Relaxed surfaces of TiNbSi4 (F222)

Miller indices refer to the conventional cell with roughly a = 8.3 Å, b = 4.8 Å, c = 8.5 Å. A slab's termination, or an adsorbate's site, needn't be the most stable one. Unless it was free, the lattice is the bulk crystal's, which may come from another functional.

A (311) slab (4 Nb, 16 Si and 4 Ti atoms), relaxed in RPBE with the first 12 atoms held:
24
Lattice="4.971 0 0 1.4297 7.6056 0 0 0 22.4854" pbc="T T F"
Si 1.328 1.321 6.224
Si 5.093 3.885 6.171
Nb 3.944 6.44 6.3
Si 3.759 1.064 6.7
Ti 2.614 3.519 6.841
Si 1.446 5.934 6.782
Nb 5.096 2.375 8.514
Si 2.735 7.473 8.472
Si 3.915 4.882 8.556
Si 1.43 4.581 9.012
Ti 5.22 7.06 9.097
Si 2.61 1.933 9.182
Si 3.919 3.365 10.863
Nb 2.751 5.868 10.906
Si 5.073 0.764 10.951
Si 2.572 0.491 11.363
Ti 1.434 2.96 11.466
Si 5.237 5.412 11.567
Nb 3.921 1.814 13.123
Si 1.541 6.989 13.219
Si 2.755 4.274 13.284
Si 5.222 4.037 13.723
Ti 4.007 6.517 13.682
Si 1.452 1.429 13.786

A (311) slab with H added as an adsorbate (1 H, 8 Nb, 32 Si and 8 Ti atoms), relaxed in RPBE with the first 24 atoms held:
49
Lattice="-3.5414 7.6056 0 -6.4007 -7.6056 0 0 0 22.4854" pbc="T T F"
Si -8.48 1.456 6.237
Si -3.509 1.456 6.237
Si -6.147 -3.527 6.308
Ti -7.357 -1.06 6.327
Ti -2.386 -1.06 6.327
Si -4.717 4.079 6.308
Si -3.641 -3.299 6.753
Si -4.853 -0.589 6.806
Si -2.212 4.307 6.753
Si -3.424 7.017 6.806
Nb -6.008 1.85 6.899
Nb -1.037 1.85 6.899
Si -6.151 -2.142 8.472
Si -4.722 5.463 8.472
Ti -4.971 -4.621 8.557
Si -7.332 0.505 8.642
Si -2.361 0.505 8.642
Ti -3.541 2.984 8.557
Si -6.276 -6.799 9.098
Nb -8.637 -1.701 9.14
Nb -3.666 -1.701 9.14
Si -4.846 0.807 9.098
Si -7.457 -4.208 9.182
Si -6.027 3.397 9.182
Si -2.375 1.966 10.836
Si -7.345 1.96 10.853
Si -4.96 -2.999 11.017
Ti -6.156 -0.509 10.962
Ti -1.181 -0.494 10.992
Si -3.523 4.617 11.014
Si -7.421 -2.691 11.447
Nb -6.29 -5.217 11.515
Si -2.447 -2.687 11.454
Nb -4.859 2.399 11.502
Si -8.628 -0.099 11.575
Si -3.669 -0.097 11.58
Ti -3.767 -4.055 13.171
Ti -2.344 3.548 13.161
Si -4.952 -1.675 13.269
Si -6.184 1.089 13.322
Si -1.278 1.127 13.328
Si -3.503 5.907 13.274
Nb -7.421 -1.141 13.686
Nb -2.452 -1.118 13.71
Si -8.596 1.37 13.833
Si -3.686 1.393 13.81
Si -6.275 -3.697 13.857
Si -4.849 3.891 13.856
H -1.21 0.031 14.642

A (311) slab with H added as an adsorbate (1 H, 8 Nb, 32 Si and 8 Ti atoms), relaxed in RPBE with the first 24 atoms held:
49
Lattice="-3.5414 7.6056 0 -6.4007 -7.6056 0 0 0 22.4854" pbc="T T F"
Si -6.278 -3.72 6.171
Si -8.614 1.321 6.224
Si -3.643 1.321 6.224
Si -4.849 3.885 6.171
Nb -7.428 -1.166 6.3
Nb -2.457 -1.166 6.3
Si -6.183 1.064 6.7
Si -1.212 1.064 6.7
Ti -3.786 -4.087 6.841
Si -4.955 -1.672 6.782
Ti -2.357 3.519 6.841
Si -3.525 5.934 6.782
Nb -6.276 -5.231 8.514
Si -8.637 -0.133 8.472
Si -3.666 -0.133 8.472
Nb -4.846 2.375 8.514
Si -7.457 -2.723 8.556
Si -2.486 -2.723 8.556
Si -4.971 -3.025 9.012
Si -3.541 4.581 9.012
Ti -6.151 -0.546 9.097
Ti -1.18 -0.546 9.097
Si -7.332 1.933 9.182
Si -2.361 1.933 9.182
Si -6.299 -6.842 10.947
Si -7.456 -4.239 10.864
Nb -8.624 -1.732 10.89
Nb -3.656 -1.734 10.9
Si -4.871 0.772 10.948
Si -6.016 3.372 10.868
Si -7.372 0.494 11.364
Si -2.4 0.486 11.364
Ti -4.968 -4.645 11.458
Si -6.142 -2.177 11.546
Ti -3.527 2.959 11.465
Si -4.701 5.404 11.63
Nb -6.02 1.82 13.141
Nb -1.059 1.822 13.113
Si -3.691 -3.317 13.243
Si -4.869 -0.612 13.217
Si -3.413 7.005 13.201
Si -2.261 4.326 13.32
Si -6.177 -3.57 13.709
Ti -7.367 -1.071 13.677
Ti -2.402 -1.112 13.696
Si -8.501 1.442 13.8
Si -3.519 1.427 13.793
Si -4.783 4.054 13.792
H -5.033 5.19 14.927

A (311) slab with H added as an adsorbate (1 H, 8 Nb, 32 Si and 8 Ti atoms), relaxed in RPBE with the first 24 atoms held:
49
Lattice="-3.5414 7.6056 0 -6.4007 -7.6056 0 0 0 22.4854" pbc="T T F"
Si -8.48 1.456 6.237
Si -3.509 1.456 6.237
Si -6.147 -3.527 6.308
Ti -7.357 -1.06 6.327
Ti -2.386 -1.06 6.327
Si -4.717 4.079 6.308
Si -3.641 -3.299 6.753
Si -4.853 -0.589 6.806
Si -2.212 4.307 6.753
Si -3.424 7.017 6.806
Nb -6.008 1.85 6.899
Nb -1.037 1.85 6.899
Si -6.151 -2.142 8.472
Si -4.722 5.463 8.472
Ti -4.971 -4.621 8.557
Si -7.332 0.505 8.642
Si -2.361 0.505 8.642
Ti -3.541 2.984 8.557
Si -6.276 -6.799 9.098
Nb -8.637 -1.701 9.14
Nb -3.666 -1.701 9.14
Si -4.846 0.807 9.098
Si -7.457 -4.208 9.182
Si -6.027 3.397 9.182
Si -7.342 1.951 10.849
Si -2.367 1.963 10.864
Si -4.96 -2.99 11.016
Ti -6.15 -0.505 10.968
Ti -1.172 -0.505 10.995
Si -3.528 4.598 11
Si -7.432 -2.688 11.438
Nb -6.281 -5.205 11.489
Si -2.448 -2.689 11.461
Nb -4.863 2.384 11.5
Si -8.625 -0.103 11.572
Si -3.655 -0.099 11.582
Ti -3.78 -4.074 13.154
Ti -2.35 3.567 13.172
Si -4.952 -1.658 13.289
Si -6.169 1.072 13.359
Si -1.223 1.145 13.364
Si -3.517 5.926 13.364
Nb -7.422 -1.158 13.674
Nb -2.433 -1.158 13.73
Si -6.273 -3.719 13.844
Si -8.65 1.344 13.817
Si -3.662 1.384 13.814
Si -4.862 3.847 13.844
H -4.409 6.573 14.749
